Relaxed crystal structures

Zr9GeTe15 (P3m1), relaxed in r2SCAN:
{"group": "P3m1", "cell": {"a": 8.071, "c": 13.644}, "sites": [["Zr", "1a", 0, 0, 0], ["Zr", "1a", 0, 0, 0.2526], ["Zr", "3d", 0.4969, 0.5031, 0.2602], ["Zr", "1a", 0, 0, 0.7587], ["Zr", "3d", 0.4948, 0.5052, 0.7476], ["Ge", "1b", "1/3", "2/3", 0.3582], ["Te", "3d", 0.836, 0.164, 0.3831], ["Te", "1c", "2/3", "1/3", 0.1311], ["Te", "3d", 0.1692, 0.8308, 0.1228], ["Te", "1b", "1/3", "2/3", 0.8812], ["Te", "3d", 0.8275, 0.1725, 0.8821], ["Te", "1c", "2/3", "1/3", 0.6273], ["Te", "3d", 0.1649, 0.8351, 0.6221]]}

Zr9SiTe15 (P3m1), relaxed in r2SCAN:
{"group": "P3m1", "cell": {"a": 8.064, "c": 13.652}, "sites": [["Zr", "1a", 0, 0, 0], ["Zr", "1a", 0, 0, 0.2535], ["Zr", "3d", 0.4954, 0.5046, 0.2606], ["Zr", "1a", 0, 0, 0.7583], ["Zr", "3d", 0.4949, 0.5051, 0.7474], ["Si", "1b", "1/3", "2/3", 0.3564], ["Te", "3d", 0.8358, 0.1642, 0.3831], ["Te", "1c", "2/3", "1/3", 0.1319], ["Te", "3d", 0.169, 0.831, 0.1227], ["Te", "1b", "1/3", "2/3", 0.8811], ["Te", "3d", 0.8275, 0.1725, 0.882], ["Te", "1c", "2/3", "1/3", 0.627], ["Te", "3d", 0.165, 0.835, 0.6219]]}
